Relaxed crystal structures

KCuTiSe3 (Cmcm), relaxed in HSE06:
{"group": "Cmcm", "cell": {"a": 3.769, "b": 14.789, "c": 9.913}, "sites": [["K", "4c", 0, 0.2491, 0.25], ["Cu", "4c", 0, 0.5352, 0.25], ["Ti", "4a", 0, 0, 0], ["Se", "4c", 0, 0.9347, 0.25], ["Se", "8f", 0, 0.3833, 0.5434]]}

KCuPtSe3 (Cmcm), relaxed in PBE:
{"group": "Cmcm", "cell": {"a": 3.866, "b": 14.286, "c": 10.407}, "sites": [["K", "4c", 0, 0.2536, 0.25], ["Cu", "4c", 0, 0.5498, 0.25], ["Pt", "4a", 0, 0, 0], ["Se", "4c", 0, 0.9478, 0.25], ["Se", "8f", 0, 0.3862, 0.5355]]}

CuBeBSe3 (C222), no spin, relaxed in HSE06:
{"group": "C222", "cell": {"a": 5.119, "b": 14.899, "c": 5.376}, "sites": [["Be", "2a", 0, 0, 0], ["Be", "2c", 0.5, 0, 0.5], ["Cu", "4g", 0, 0.3295, 0], ["B", "4h", 0, 0.1672, 0.5], ["Se", "8l", 0.2274, 0.0856, 0.2636], ["Se", "4k", 0.25, 0.25, 0.7051]]}

CuBeBSe3 (C2221), relaxed in HSE06:
{"group": "C222_1", "cell": {"a": 5.37, "b": 14.753, "c": 5.147}, "sites": [["Be", "4b", 0, 0.753, 0.25], ["Cu", "4b", 0, 0.4143, 0.25], ["B", "4b", 0, 0.0808, 0.25], ["Se", "4a", 0.2097, 0, 0], ["Se", "8c", 0.2278, 0.8338, 0.5352]]}

CuBeAlSe3 (C222), no spin, relaxed in HSE06:
{"group": "C222", "cell": {"a": 5.416, "b": 16.405, "c": 5.456}, "sites": [["Be", "2a", 0, 0, 0], ["Be", "2c", 0.5, 0, 0.5], ["Cu", "4g", 0, 0.3373, 0], ["Al", "4h", 0, 0.1622, 0.5], ["Se", "8l", 0.2497, 0.0745, 0.2477], ["Se", "4k", 0.25, 0.25, 0.747]]}

NaCuTiSe3 (Cmcm), relaxed in HSE06:
{"group": "Cmcm", "cell": {"a": 3.714, "b": 13.529, "c": 9.884}, "sites": [["Na", "4c", 0, 0.2446, 0.25], ["Cu", "4c", 0, 0.5353, 0.25], ["Ti", "4a", 0, 0, 0], ["Se", "4c", 0, 0.9231, 0.25], ["Se", "8f", 0, 0.3721, 0.5463]]}

CuZnBeSe3 (C2221), relaxed in PBE:
{"group": "C222_1", "cell": {"a": 5.367, "b": 17.079, "c": 5.353}, "sites": [["Be", "4b", 0, 0.7498, 0.25], ["Cu", "4b", 0, 0.4115, 0.25], ["Zn", "4b", 0, 0.0884, 0.25], ["Se", "4a", 0.2621, 0, 0], ["Se", "8c", 0.2541, 0.8227, 0.4945]]}
